Relaxed crystal structures

InOF (Fddd), relaxed in PBE:
{"group": "Fddd", "origin": 2, "cell": {"a": 7.169, "b": 8.503, "c": 10.357}, "sites": [["In", "16f", 0.125, 0.4242, 0.125], ["O", "16g", 0.125, 0.125, 0.4886], ["F", "16c", 0, 0, 0]]}

InCrO3 (Pnma), relaxed in PBE:
{"group": "Pnma", "cell": {"a": 5.394, "b": 7.65, "c": 5.228}, "sites": [["In", "4c", 0.0584, 0.25, 0.9804], ["Cr", "4b", 0, 0, 0.5], ["O", "4c", 0.4432, 0.25, 0.1231], ["O", "8d", 0.3029, 0.0653, 0.6941]]}

CoInO3 (Pnma), relaxed in PBE:
{"group": "Pnma", "cell": {"a": 5.317, "b": 7.442, "c": 5.124}, "sites": [["In", "4c", 0.0618, 0.25, 0.9776], ["Co", "4b", 0, 0, 0.5], ["O", "4c", 0.4499, 0.25, 0.1192], ["O", "8d", 0.2965, 0.0644, 0.6999]]}

CoInO3 (R3c), no spin, relaxed in PBE:
{"group": "R3c", "cell": {"a": 5.232, "c": 13.33}, "sites": [["In", "6a", 0, 0, 0.29], ["Co", "6a", 0, 0, 0.01], ["O", "18b", 0.0661, 0.3502, 0.0808]]}

InAlO3 (P63/mmc), relaxed in PBE:
{"group": "P6_3/mmc", "cell": {"a": 3.285, "c": 12.02}, "sites": [["In", "2a", 0, 0, 0], ["Al", "2c", "1/3", "2/3", 0.25], ["O", "2b", 0, 0, 0.25], ["O", "4f", "1/3", "2/3", 0.0919]]}

InAlO3 (Pnma), relaxed in PBE:
{"group": "Pnma", "cell": {"a": 5.292, "b": 7.498, "c": 5.112}, "sites": [["In", "4c", 0.0542, 0.25, 0.9814], ["Al", "4b", 0, 0, 0.5], ["O", "4c", 0.4549, 0.25, 0.1117], ["O", "8d", 0.2986, 0.059, 0.6983]]}

InAlO3 (R3c), relaxed in PBE:
{"group": "R3c", "cell": {"a": 5.196, "c": 13.522}, "sites": [["In", "6a", 0, 0, 0.29], ["Al", "6a", 0, 0, 0.0103], ["O", "18b", 0.0664, 0.3438, 0.082]]}

MnInO3 (Pnma), relaxed in PBE:
{"group": "Pnma", "cell": {"a": 5.414, "b": 7.874, "c": 5.204}, "sites": [["In", "4c", 0.0586, 0.25, 0.9773], ["Mn", "4b", 0, 0, 0.5], ["O", "4c", 0.4418, 0.25, 0.1264], ["O", "8d", 0.3007, 0.0685, 0.6978]]}

InGaO3 (Pnma), no spin, relaxed in PBE:
{"group": "Pnma", "cell": {"a": 5.403, "b": 7.813, "c": 5.203}, "sites": [["In", "4c", 0.0582, 0.25, 0.9765], ["Ga", "4b", 0, 0, 0.5], ["O", "4c", 0.44, 0.25, 0.1284], ["O", "8d", 0.3006, 0.0694, 0.6967]]}

MnInO3 (P63/mmc), relaxed in PBE:
{"group": "P6_3/mmc", "cell": {"a": 3.399, "c": 11.863}, "sites": [["In", "2a", 0, 0, 0], ["Mn", "2c", "1/3", "2/3", 0.25], ["O", "2b", 0, 0, 0.25], ["O", "4f", "1/3", "2/3", 0.0871]]}
